Relaxed point defects in Ti3Sc2Si4 (P41212)

Each is one defect in a periodic cell, named by the atoms that it adds and removes. Nearby atoms may have rearranged, and its site needn't be the most stable one. Unless it was free, the lattice is the bulk crystal's, which may come from another functional.

One Sc vacancy (Sc15Si32Ti24, net moment 1.8 μB), relaxed in r2SCAN:
71
Lattice="6.8628 6.8628 0 -6.8628 6.8628 0 0 0 12.5546" pbc="T T T"
Ti 1.178 1.198 0.029
Sc -3.405 5.781 0.424
Sc 3.448 5.796 0.424
Si 1.373 3.748 0.836
Si 1.397 10.628 0.798
Si -1.396 7.818 0.87
Si 5.496 7.878 0.965
Ti 0.029 12.69 1.543
Ti 0.037 5.86 1.573
Ti -3.468 9.275 1.571
Ti 3.358 9.277 1.555
Si -2.016 4.356 2.243
Si -4.825 7.178 2.319
Si 2.039 7.181 2.336
Si -2.032 11.247 2.256
Sc 0.002 9.219 2.708
Ti -4.612 4.618 3.133
Ti 2.248 4.612 3.123
Sc -2.344 6.867 3.549
Sc 4.544 6.905 3.559
Si -0.335 4.798 3.908
Si -0.33 11.7 3.931
Si -4.373 8.874 4.005
Si 2.487 8.878 4.024
Ti -2.393 3.448 4.699
Ti 1.002 6.799 4.692
Ti -5.87 6.855 4.683
Ti -2.422 10.328 4.699
Si -0.941 8.27 5.393
Si -0.965 1.38 5.493
Si -3.755 5.461 5.465
Si 3.108 5.464 5.465
Sc 1.07 3.408 5.859
Sc 1.079 10.297 5.85
Ti -1.186 5.662 6.26
Ti -1.184 12.535 6.282
Sc -3.442 7.943 6.692
Sc 3.411 7.934 6.71
Si -1.401 3.102 7.106
Si 1.398 5.906 7.147
Si -1.397 9.969 7.075
Si -5.463 5.924 7.151
Ti 3.473 4.448 7.845
Ti -3.391 4.456 7.84
Ti -0.035 7.881 7.835
Ti -0.047 1.015 7.879
Si 2.024 2.489 8.536
Si 2.026 9.354 8.53
Si -2.028 6.54 8.605
Si 4.822 6.542 8.63
Sc 0.008 4.512 9
Sc 0.005 11.383 8.994
Ti -2.251 2.25 9.436
Ti -2.246 9.112 9.413
Sc -4.501 6.856 9.83
Sc 2.346 6.863 9.839
Si 0.32 2.037 10.236
Si 0.323 8.902 10.212
Si -2.482 4.842 10.298
Si 4.374 4.842 10.303
Ti 2.41 3.393 10.994
Ti -1.01 6.908 10.979
Ti 5.847 6.907 11.024
Ti 2.422 10.247 10.985
Si 0.957 5.457 11.683
Si -3.108 8.264 11.746
Si 0.959 12.322 11.663
Si 3.771 8.254 11.768
Sc -1.08 3.442 12.147
Sc -1.078 10.309 12.126
Ti 1.19 8.049 12.547

One Ti vacancy (Sc16Si32Ti23), relaxed in r2SCAN:
71
Lattice="6.8628 6.8628 0 -6.8628 6.8628 0 0 0 12.5546" pbc="T T T"
Ti 1.181 8.044 0
Sc -3.461 5.811 0.413
Sc 3.422 5.789 0.415
Si 1.434 3.825 0.806
Si 1.391 10.616 0.799
Si -1.41 7.808 0.892
Si 5.361 7.767 0.934
Ti -3.497 9.279 1.539
Ti 0.044 12.736 1.51
Ti 0.031 5.846 1.556
Ti 3.376 9.284 1.57
Si -2.038 4.386 2.245
Si -2.027 11.246 2.247
Si 2.018 7.193 2.342
Si -4.827 7.195 2.366
Sc 0.009 2.35 2.675
Sc -0.01 9.222 2.712
Ti -4.621 4.634 3.129
Ti 2.252 4.617 3.142
Sc -2.359 6.87 3.563
Sc 4.507 6.868 3.558
Si -0.326 4.828 3.931
Si -0.315 11.708 3.924
Si -4.38 8.895 4.012
Si 2.479 8.893 4.02
Ti -2.417 3.476 4.697
Ti -5.84 6.834 4.722
Ti 1.017 6.817 4.712
Ti -2.408 10.338 4.692
Si -0.946 1.414 5.383
Si -0.947 8.269 5.394
Si -3.757 5.464 5.482
Si 3.112 5.462 5.481
Sc 1.079 3.425 5.846
Sc 1.077 10.294 5.851
Ti -1.185 5.678 6.277
Ti 5.683 5.683 6.277
Sc -3.437 7.941 6.709
Sc 3.432 7.94 6.703
Si -1.399 3.106 7.073
Si -1.401 9.975 7.074
Si -5.449 5.916 7.172
Si 1.406 5.916 7.161
Ti -0.028 1.023 7.832
Ti -0.046 7.88 7.843
Ti -3.387 4.445 7.857
Ti 3.476 4.455 7.862
Si 2.033 2.483 8.543
Si 2.03 9.342 8.535
Si -2.035 6.537 8.623
Si 4.845 6.548 8.63
Sc 0.007 4.504 8.992
Sc 0.006 11.37 8.996
Ti -2.229 2.241 9.426
Ti -2.246 9.115 9.413
Sc 2.359 6.853 9.842
Sc -4.513 6.872 9.88
Si 0.333 2.036 10.189
Si 0.33 8.881 10.212
Si -2.477 4.825 10.31
Si 4.383 4.836 10.308
Ti 2.416 3.365 11.016
Ti -1.017 6.894 10.998
Ti 5.873 6.906 11.045
Ti 2.421 10.239 10.985
Si 0.905 12.223 11.621
Si 0.945 5.453 11.663
Si -3.038 8.297 11.748
Si 3.753 8.254 11.756
Sc -1.052 3.402 12.142
Sc -1.073 10.285 12.14

One Si vacancy (Sc16Si31Ti24, net moment 6.6 μB), relaxed in r2SCAN:
71
Lattice="6.8628 6.8628 0 -6.8628 6.8628 0 0 0 12.5546" pbc="T T T"
Ti 1.183 8.118 0.018
Sc -3.412 5.785 0.41
Sc 3.395 5.786 0.426
Si 1.407 3.722 0.808
Si 1.41 10.645 0.809
Si -1.383 7.791 0.886
Si 5.447 7.796 0.892
Ti 0.082 5.802 1.492
Ti -3.455 9.247 1.579
Ti 3.399 9.288 1.583
Ti 0.042 12.705 1.565
Si -2.01 4.383 2.244
Si -2.028 11.239 2.245
Si -4.825 7.177 2.336
Si 2.026 7.19 2.329
Sc -0.003 2.339 2.725
Sc 0.001 9.227 2.72
Ti -4.61 4.622 3.143
Ti 2.25 4.623 3.125
Sc -2.341 6.863 3.557
Sc 4.504 6.866 3.554
Si -0.307 4.837 3.918
Si -0.324 11.698 3.941
Si -4.37 8.884 4.028
Si 2.487 8.895 4.024
Ti -2.404 3.479 4.681
Ti -5.841 6.823 4.717
Ti 1.028 6.832 4.714
Ti -2.405 10.336 4.701
Si -0.949 1.403 5.386
Si -0.942 8.273 5.392
Si -3.751 5.465 5.478
Si 3.109 5.463 5.47
Sc 1.073 3.429 5.847
Sc 1.076 10.296 5.86
Ti -1.181 5.682 6.269
Ti 5.678 5.679 6.283
Sc -3.435 7.942 6.704
Sc 3.419 7.944 6.695
Si -1.42 3.101 7.056
Si -1.405 9.975 7.082
Si -5.46 5.921 7.169
Si 1.411 5.924 7.154
Ti -0.052 1.021 7.842
Ti -0.033 7.885 7.843
Ti -3.385 4.466 7.861
Ti 3.46 4.454 7.86
Si 2.021 2.485 8.538
Si 2.025 9.361 8.53
Si -2.025 6.548 8.616
Si 4.808 6.545 8.617
Sc -0.024 4.483 8.909
Sc -0.017 11.38 9.005
Ti -2.253 9.108 9.422
Ti 4.601 9.106 9.411
Sc -4.506 6.861 9.837
Sc 2.333 6.88 9.844
Si 0.308 2.042 10.217
Si 0.327 8.904 10.217
Si -2.449 4.831 10.314
Si 4.322 4.844 10.318
Ti 2.386 3.368 11.004
Ti -0.955 6.876 11.003
Ti 5.824 6.907 10.994
Ti 2.424 10.27 10.981
Si -3.09 8.255 11.746
Si 0.94 12.328 11.665
Si 3.745 8.262 11.76
Sc -1.081 10.3 12.14
Sc -1.085 3.405 12.155
Ti -5.677 8.04 12.546
